Relaxed structures: amorphous Ni50W26N18Si6

A learned potential made each cell by melting and quenching, and DFT then relaxed it at 0 K.

A cell of the glass, with its volume free (18 N, 50 Ni, 6 Si and 26 W atoms), relaxed in r2SCAN:
100
Lattice="10.5308 0 0 0 10.5308 0 0 0 10.5308" pbc="T T T"
Ni 8.76 3.129 0.213
W 0.082 4.762 0.295
Si 6.145 6.609 0.258
Si 1.022 8.027 0.411
W 6.833 1.634 0.818
Ni 6.091 4.246 0.83
Ni 9.237 0.825 0.935
Ni 1.922 3.217 0.926
N 6.309 10.128 0.903
Ni 4.269 2.516 1.033
Ni 2.156 5.917 0.969
Ni 8.153 7.341 0.99
W 4.386 0.076 1.077
N 9.164 5.732 1.172
W 3.297 8.286 1.333
W 1.355 0.271 1.368
Ni 9.834 9.096 1.355
Ni 4.492 6.077 1.693
Ni 5.819 8.337 1.942
Ni 10.32 2.668 2.045
Ni 0.006 6.772 2.029
Ni 7.758 9.913 2.245
N 6.915 3.132 2.286
W 8.512 4.341 2.533
Ni 3.386 4.035 2.582
Ni 6.636 6.086 2.636
N 1.089 1.567 2.876
Ni 3.059 1.576 2.88
Ni 1.165 8.772 2.878
Ni 0.863 4.624 2.998
Ni 8.044 1.655 3.126
Si 2.668 6.05 3.141
W 5.465 2.223 3.287
W 10.06 0.26 3.447
Si 3.083 9.91 3.385
N 7.015 8.645 3.479
W 8.976 7.998 3.64
N 8.297 6.082 3.691
Ni 3.933 7.849 3.687
N 6.379 0.781 4.183
Ni 4.649 5.354 4.253
Ni 1.063 6.939 4.291
N 8.498 3.818 4.51
W 1.024 2.594 4.629
Ni 6.059 7.507 4.652
Ni 3.704 3.023 4.82
N 5.73 3.53 4.862
N 9.293 9.564 4.932
N 9.867 1.605 4.996
W 9.816 5.451 5.033
W 7.311 9.801 5.042
W 7.017 5.096 5.07
Ni 2.633 0.767 5.197
Ni 2.196 4.809 5.161
Si 3.547 6.789 5.588
W 2.054 8.879 5.583
Ni 10.109 8.086 5.895
Ni 0.172 0.069 5.965
W 5.931 1.633 6.033
W 8.988 2.901 6.186
Ni 7.868 7.174 6.325
Ni 1.324 6.489 6.649
Ni 4.099 10.089 6.728
N 7.676 1.509 6.808
Ni 5.318 3.947 6.775
Ni 5.481 6.379 6.77
Si 0.733 4.176 6.883
W 5.95 8.716 7.039
W 2.891 2.499 7.062
N 4.544 1.247 7.28
Ni 1.947 0.075 7.528
Ni 7.612 5.021 7.466
Ni 3.364 7.883 7.567
N 9.908 0.305 7.734
Ni 0.485 1.961 7.651
W 3.256 5.319 7.713
Ni 8.755 9.166 7.746
W 9.663 6.271 7.781
Ni 0.9 8.37 7.955
N 4.181 3.637 8.272
Ni 9.541 3.835 8.542
N 6.939 9.184 8.58
W 8.568 1.336 8.735
Ni 7.368 7.314 8.811
Ni 1.517 3.82 8.996
Ni 5.742 5.416 8.967
W 4.845 2.031 9.193
Ni 7.031 3.399 9.172
Ni 1.434 6.37 9.194
N 6.681 1.52 9.292
W 2.802 9.293 9.533
W 0.113 10.165 9.467
N 4.034 0.26 9.671
Ni 2.428 1.398 9.738
Ni 9.731 7.728 9.701
Ni 3.956 6.923 9.801
Ni 8.187 5.394 9.988
Ni 0.225 2.129 10.14
W 3.705 4.463 10.239
W 7.847 9.52 10.269

A cell of the glass, with its volume free (18 N, 50 Ni, 6 Si and 26 W atoms), relaxed in r2SCAN:
100
Lattice="10.4823 0 0 0 10.4823 0 0 0 10.4823" pbc="T T T"
Ni 7.363 0.144 0.079
W 2.725 2.101 0.295
N 0.789 1.515 0.359
Ni 8.848 6.447 0.367
Ni 0.564 10.105 0.58
Ni 5.337 3.313 0.722
Ni 10.22 3.074 0.948
W 4.871 6.831 0.881
Ni 0.491 7.592 0.918
Ni 3.073 4.386 1.028
Ni 0.598 5.215 1.012
Ni 2.873 8.599 0.953
N 5.912 5.098 1.225
Ni 5.194 0.992 1.337
W 7.822 4.323 1.476
N 6.603 7.848 1.561
Ni 8.759 8.847 1.661
Ni 9.15 0.716 1.932
N 8.486 2.456 1.889
Ni 1.065 1.43 2.21
Ni 3.149 0.058 2.327
W 2.498 6.513 2.313
W 5.377 9.251 2.288
Ni 3.767 2.476 2.571
N 8.206 5.918 2.652
W 0.596 9.087 2.899
W 6.725 2.342 2.989
W 4.883 4.692 2.953
W 10.145 6.189 3.097
W 1.802 3.909 3.235
Ni 7.338 10.371 3.151
Ni 7.274 7.44 3.283
N 9.371 8.206 3.408
W 9.639 2.949 3.471
Ni 4.562 7.36 3.462
N 1.273 7.327 3.721
N 2.043 10.099 3.84
Ni 5.104 0.711 3.867
N 0.945 2.138 3.888
N 3.101 5.287 4.039
W 7.758 4.823 4.336
Ni 10.148 0.686 4.355
Ni 3.604 9.313 4.504
N 7.859 2.789 4.582
W 2.583 1.374 4.737
Ni 4.578 2.892 4.798
N 5.738 4.642 4.753
Ni 6.138 8.956 4.756
W 8.715 9.213 5.032
Ni 0.047 4.769 5.057
Ni 5.85 6.463 5.127
W 2.649 6.974 5.175
Ni 1.146 9.498 5.526
N 8.91 0.651 5.843
Ni 8.172 6.817 5.834
Ni 6.953 0.457 5.923
Ni 6.576 2.808 5.947
W 2.69 4.19 5.864
Si 4.842 10.467 6.039
N 1.911 2.471 6.346
N 1.21 7.743 6.294
W 8.952 2.662 6.364
Ni 4.58 8.102 6.397
Ni 0.541 1.22 6.627
Ni 5.123 4.472 6.625
Ni 2.797 0.104 6.955
Si 9.566 5.411 6.966
Ni 1.258 5.929 7.066
Ni 7.141 8.633 7.106
W 9.982 8.121 7.154
Ni 4.818 1.982 7.288
Ni 0.569 3.62 7.306
Ni 7.5 4.664 7.283
Si 6.223 6.553 7.288
Ni 3.632 6.044 7.462
W 8.757 0.086 7.74
Ni 2.389 8.126 7.723
Ni 2.412 2.149 8.114
Si 4.166 9.449 8.225
Ni 0.71 10.037 8.242
Ni 6.175 0.002 8.292
W 7.247 2.387 8.533
Ni 8.258 6.77 8.46
Ni 4.98 7.546 8.862
W 4.05 3.814 8.968
W 10.339 1.847 9.13
Ni 0.157 6.406 9.176
W 9.332 4.334 9.268
N 8.525 1.172 9.529
N 4.442 5.787 9.51
Ni 2.696 10.481 9.529
Si 4.886 1.39 9.591
Ni 1.516 4.053 9.556
Ni 9.452 8.69 9.571
W 6.466 5.332 9.672
Si 1.379 8.538 9.656
W 2.526 6.304 9.93
N 7.574 3.663 10.039
W 7.086 8.189 10.189
Ni 4.957 9.593 10.319

A cell of the glass, with its volume free (18 N, 50 Ni, 6 Si and 26 W atoms), relaxed in r2SCAN:
100
Lattice="10.5647 0 0 0 10.5647 0 0 0 10.5647" pbc="T T T"
Ni 10.263 7.064 0.001
Ni 1.866 5.575 0.234
W 6.106 5.782 0.332
Ni 7.491 1.079 0.676
Ni 0.578 0.755 0.803
Ni 10.145 4.66 1.128
W 5.606 8.478 1.205
N 9.498 10.371 1.191
Ni 5.116 3.377 1.317
N 0.542 8.207 1.278
Ni 7.928 9.108 1.306
Ni 3.222 9.779 1.287
N 2.017 2.765 1.481
Ni 8.377 6.655 1.464
W 7.754 3.753 1.618
N 2.357 6.389 1.787
W 3.472 1.5 1.91
Ni 9.344 1.439 2.306
N 5.413 6.613 2.263
N 7.553 1.922 2.367
W 0.443 6.546 2.462
W 2.197 4.429 2.585
N 4.35 9.03 2.656
W 10.502 9.575 2.734
Ni 1.177 1.884 3.005
W 3.53 7.162 3.023
W 6.012 4.915 3.146
Ni 6.876 7.538 3.214
W 5.875 1.754 3.34
Ni 8.568 5.355 3.352
Ni 10.341 3.862 3.475
Ni 8.155 9.985 3.492
N 4.15 0.741 3.834
Ni 9.17 7.724 3.791
W 2.803 9.76 3.835
N 1.063 0.193 3.94
Ni 5.71 9.766 3.876
N 3.37 5.386 3.963
Ni 8.083 2.902 4.099
Ni 3.305 2.535 4.209
N 5.2 3.372 4.24
Ni 1.004 7.902 4.578
W 9.96 1.209 4.753
N 2.918 7.98 4.76
Ni 1.678 5.506 4.889
Si 1.286 3.192 4.964
Si 10.054 5.872 5.004
N 5.665 5.574 5.199
Si 7.311 8.656 5.2
W 7.509 5.148 5.542
Ni 9.527 9.403 5.5
W 7.503 0.601 5.557
W 3.991 4.491 5.645
Ni 3.555 0.648 5.782
Ni 1.188 10.234 5.838
W 6.127 2.791 6.031
Ni 5.764 7.198 6.05
N 4.037 2.521 6.269
Ni 8.789 2.792 6.34
Ni 8.716 7.253 6.272
W 2.927 8.292 6.693
Ni 0.647 1.973 6.76
Ni 0.641 6.796 6.794
Ni 1.164 4.3 6.942
N 4.82 8.598 6.9
N 6.161 1.034 7.061
Ni 9.495 0.522 7.212
Ni 2.933 5.959 7.215
Ni 9.408 5.129 7.25
W 2.819 2.234 7.744
Ni 7.901 9.154 7.702
Ni 0.127 9.122 7.847
Si 7.481 3.948 7.893
Ni 2.281 10.254 7.925
Ni 5.25 4.866 7.962
Ni 7.318 6.282 7.988
W 4.939 10.384 7.953
Ni 9.883 3.151 8.393
Si 9.57 7.251 8.402
W 7.563 1.344 8.506
W 5.656 7.891 8.6
Ni 2.594 4.29 8.86
Ni 1.675 7.363 8.878
Ni 0.484 1.023 8.969
N 4.085 1.44 8.988
Ni 0.379 5.272 9.047
Ni 3.781 6.231 9.448
Ni 3.51 8.846 9.715
Ni 6.638 9.808 9.845
W 9.116 10.183 9.773
Ni 6.681 3.233 9.913
Si 4.45 4.044 9.946
W 8.51 5.182 9.918
Ni 7.91 7.73 9.88
Ni 2.646 0.765 10.058
W 1.128 3.084 10.336
N 4.821 7.428 10.331
W 1.184 9.227 10.289
Ni 9.32 2.503 10.52
W 5.152 1.136 10.553

A cell of the glass, with its volume free (18 N, 50 Ni, 6 Si and 26 W atoms), relaxed in r2SCAN:
100
Lattice="10.5408 0 0 0 10.5408 0 0 0 10.5408" pbc="T T T"
Ni 10.536 2.265 0.15
W 6.606 3.63 0.181
W 1.222 4.634 0.249
Ni 1.722 8.989 0.21
Ni 4.124 8.1 0.493
Ni 3.794 3.523 0.711
Ni 3.438 5.864 0.68
N 8.038 8.012 0.723
Ni 10.308 10.526 0.669
Ni 5.687 1.328 0.866
W 10.007 7.78 0.858
W 6.481 9.204 0.932
W 2.172 1.539 1.158
N 8.22 3.835 1.214
N 2.736 10.174 1.244
N 10.492 5.877 1.254
Ni 8.323 1.741 1.353
N 5.46 3.892 1.812
N 7.348 0.193 1.87
N 9.988 9.336 2.109
W 9.829 4.243 2.179
N 5.065 8.725 2.151
W 1.599 6.623 2.267
Ni 7.709 7.313 2.383
Ni 0.129 1.578 2.497
W 4.148 0.085 2.631
Ni 1.753 3.601 2.594
N 3.574 6.175 2.612
W 1.433 9.296 2.697
Ni 7.143 3.443 2.862
W 4.354 2.732 3.009
Ni 5.257 5.254 3.176
W 8.714 10.319 3.304
Ni 6.419 1.001 3.458
W 3.903 7.958 3.477
Ni 9.929 7.929 3.578
N 6.714 6.499 3.682
Si 2.147 1.375 3.762
Ni 0.498 5.416 4.084
N 9.84 0.974 4.223
W 8.296 5.48 4.281
N 8.531 3.487 4.375
W 10.53 2.835 4.612
W 3.012 5.674 4.551
N 7.257 10.078 4.622
Ni 2.911 9.899 4.749
Ni 2.55 3.351 4.84
Ni 1.563 7.763 4.798
Ni 5.431 9.481 4.803
Ni 7.839 8.204 4.855
Ni 0.357 10.044 4.977
W 4.392 1.399 5.227
Ni 6.89 2.745 5.229
Si 4.892 4.005 5.252
W 5.672 6.725 5.329
W 9.972 6.797 5.77
Ni 1.816 1.46 6.048
W 6.911 0.534 6.305
Ni 1.022 4.609 6.3
Ni 3.696 7.977 6.302
W 8.815 4.041 6.522
N 10.157 2.448 6.552
Ni 6.407 4.652 6.754
Ni 6.448 8.586 6.838
Si 2.095 9.991 6.805
Ni 3.94 5.513 6.904
Ni 7.867 6.605 6.897
Si 1.946 6.631 7.023
Ni 8.846 8.936 7.037
Ni 4.653 10.14 7.043
Ni 10.402 0.554 7.248
W 3.142 3.249 7.226
Ni 0.653 8.433 7.155
N 8.566 0.257 7.302
Ni 5.458 2.51 7.339
Ni 5.686 6.656 7.909
Ni 3.177 0.994 8.085
W 10.037 5.695 8.219
Ni 7.663 2.839 8.35
W 0.166 3.024 8.317
Ni 2.042 4.93 8.535
Ni 2.786 9.015 8.632
Ni 5.998 0.735 8.891
Ni 4.77 4.461 9.035
Ni 7.363 5.277 8.957
Ni 3.577 6.797 9.005
W 5.3 8.813 9.007
W 7.894 7.846 9.143
W 8.625 0.561 9.25
Ni 10.288 9.139 9.191
Ni 1.199 0.528 9.314
Si 4.424 2.206 9.528
Ni 2.246 2.737 9.542
Ni 1.272 7.066 9.463
N 9.853 7.285 9.46
N 7.132 9.77 9.507
Ni 9.189 4.087 10.001
N 7.228 1.848 10.096
Si 5.594 6.385 10.163
Ni 3.875 10.531 10.289

A cell of the glass, with its volume free (18 N, 50 Ni, 6 Si and 26 W atoms), relaxed in r2SCAN:
100
Lattice="10.4648 0 0 0 10.4648 0 0 0 10.4648" pbc="T T T"
Si 2.094 9.948 0.034
W 8.205 2.218 0.094
Ni 10.05 4.268 0.261
Ni 1.498 5.748 0.333
W 4.144 5.623 0.364
Si 5.804 9.463 0.463
Ni 2.699 1.593 0.574
W 6.344 3.903 0.559
Ni 10.246 9.932 0.637
Ni 5.464 1.438 0.758
Ni 0.292 1.986 0.842
Ni 1.308 8.1 1.015
N 2.801 6.933 1.149
Ni 7.815 10.345 1.218
Ni 8.086 5.472 1.303
Ni 3.809 10.139 1.547
Ni 7.433 7.96 1.677
Ni 2.2 3.757 1.782
Ni 4.964 7.99 1.949
Ni 9.004 3.313 2.172
Ni 5.891 5.819 2.241
Ni 1.473 0.167 2.302
Ni 4.638 3.648 2.307
N 9.033 6.9 2.35
Si 9.405 0.962 2.381
Ni 7.065 1.92 2.398
W 0.011 5.434 2.383
W 9.999 8.626 2.672
Ni 3.38 1.65 2.846
W 3.27 5.929 2.867
Ni 5.718 10.46 2.912
Si 6.913 3.995 3.263
W 0.739 2.605 3.417
N 1.338 6.191 3.602
Ni 8.021 9.951 3.629
W 7.741 6.525 3.838
N 3.594 7.748 3.883
Ni 5.47 7.558 4.147
W 3.66 9.737 4.056
Ni 2.965 3.603 4.192
Ni 0.005 0.291 4.282
Ni 8.95 4.385 4.256
W 5.276 2.202 4.407
Ni 5.156 5.068 4.418
Ni 1.746 7.831 4.377
N 7.257 8.36 4.378
N 6.721 0.786 4.508
N 0.283 8.937 4.453
W 8.439 1.973 4.642
Ni 2.3 1.166 4.897
W 0.786 5.071 5.124
N 10.293 3.204 5.157
Ni 9.098 8.353 5.226
W 6.04 9.597 5.521
Ni 6.96 3.965 5.73
N 2.339 4.241 5.852
N 4.304 5.979 5.912
Ni 8.755 5.985 5.928
W 3.694 7.948 6.094
N 5.581 2.702 6.289
W 1.326 9.558 6.3
N 8.767 0.99 6.353
W 0.194 1.725 6.47
W 4.175 4.125 6.555
W 6.095 6.472 6.602
Ni 0.436 6.994 6.612
Ni 3.846 0.189 6.701
N 2.029 0.97 6.826
Ni 9.4 3.999 6.897
N 9.929 8.824 6.983
N 6.93 8.317 7.064
N 5.824 0.25 7.164
Ni 1.381 3.761 7.396
W 8.214 9.851 7.389
Ni 8.138 2.038 7.827
W 8.649 7.201 7.968
Ni 3.03 2.133 8.121
Si 2.068 6.919 8.139
W 5.572 2.023 8.184
W 5.42 9.025 8.307
N 6.995 6.033 8.414
Ni 2.774 9.051 8.361
Ni 4.293 6.895 8.468
Ni 0.315 5.516 8.629
Ni 1.263 0.616 8.731
Ni 5.508 4.761 8.688
Ni 3.056 4.926 8.683
Ni 10.208 2.675 8.853
W 0.209 8.629 8.933
N 6.995 3.194 8.979
W 8.377 4.676 9.037
Si 9.466 0.514 9.285
Ni 4.162 0.334 9.522
Ni 6.97 0.354 9.459
W 1.711 3.447 9.872
Ni 8.181 8.786 9.873
Ni 4.157 3.126 10.056
W 6.383 6.837 10.166
Ni 9.597 6.815 10.401
Ni 3.778 8.278 10.419

A cell of the glass, with its volume free (18 N, 50 Ni, 6 Si and 26 W atoms), relaxed in r2SCAN:
100
Lattice="10.5695 0 0 0 10.5695 0 0 0 10.5695" pbc="T T T"
N 5.007 6.658 0.063
Si 0.476 0.304 0.195
N 1.738 3.419 0.247
Ni 0.229 2.391 0.744
N 2.944 8.29 0.786
Ni 4.055 0.332 0.88
Ni 6.408 0.516 0.983
Ni 8.808 0.896 1.016
W 7.023 3.06 1.134
W 3.431 3.929 1.221
W 4.931 8.309 1.167
Ni 5.938 5.601 1.493
Ni 1.961 9.752 1.483
N 2.595 5.711 1.702
W 7.978 7.043 1.687
Ni 9.842 9.107 1.798
Ni 2.33 1.713 1.941
W 1.243 7.255 1.925
N 9.876 7.121 2.12
Ni 4.957 2.106 2.311
Ni 0.356 0.572 2.593
W 7.508 9.505 2.567
W 9.576 2.735 2.843
Ni 4.053 6.153 2.913
Ni 5.21 10.274 2.915
N 2.467 3.231 3.02
N 7.743 3.229 3.074
Ni 7.151 1.352 3.166
Ni 3.41 8.579 3.175
N 10.363 4.351 3.405
W 1.554 4.964 3.365
W 6.465 4.556 3.6
W 6.072 7.586 3.65
Ni 1.015 9.064 3.624
N 7.625 6.194 3.656
W 2.867 0.322 3.803
Ni 4.135 3.846 3.779
N 10.135 1.443 4.098
W 9.185 7.49 4.104
Ni 9.211 10.324 4.236
W 5.155 1.565 4.726
Ni 2.394 2.678 4.845
Si 3.69 7.218 4.876
Ni 1.161 6.994 5.094
Ni 5.052 9.568 5.097
N 1.816 0.925 5.329
Ni 10.215 4.921 5.288
Ni 5.031 5.461 5.406
Ni 2.659 5.07 5.509
Ni 7.258 0.549 5.565
Ni 7.507 6.002 5.644
Si 0.038 9.057 5.586
Ni 2.575 9.087 5.579
W 7.718 8.772 5.879
W 0.109 1.891 5.991
Ni 6.646 3.621 6.027
Ni 4.296 3.322 6.241
N 9.428 3.306 6.326
Ni 5.555 7.566 6.389
W 3.299 0.886 6.699
W 9.692 6.901 6.724
Ni 9.544 0.001 6.793
Ni 2.992 7.098 6.923
Ni 5.801 1.541 7.156
Ni 2.037 3.127 7.214
Ni 8.274 1.979 7.345
Ni 1.096 5.534 7.288
Ni 5.098 9.677 7.39
W 8.614 4.554 7.508
Si 6.021 5.428 7.467
W 1.115 8.642 7.779
N 2.114 10.3 7.837
Ni 3.602 5.039 7.97
Ni 7.299 10.25 7.979
Ni 7.391 7.232 8.113
Ni 9.216 8.811 8.193
Ni 0.919 1.168 8.291
Si 4.08 2.858 8.431
Ni 6.656 3.322 8.655
N 2.787 7.818 8.675
W 4.805 7.547 8.76
N 1.951 5.217 8.905
Ni 4.504 0.77 9.009
Ni 9.358 0.45 9.202
W 0.747 3.701 9.181
N 9.464 4.554 9.37
W 9.78 6.556 9.39
Si 7.181 1.267 9.566
W 2.904 9.671 9.68
Ni 5.718 9.584 9.784
W 5.176 4.82 9.899
Ni 8.819 2.87 9.959
Ni 2.548 1.823 10.071
Ni 0.285 8.788 10.113
W 2.85 6.454 10.218
N 8.098 7.139 10.217
Ni 7.736 5.102 10.348
W 7.993 9.157 10.341
Ni 5.042 2.427 10.484
N 0.781 6.933 10.529
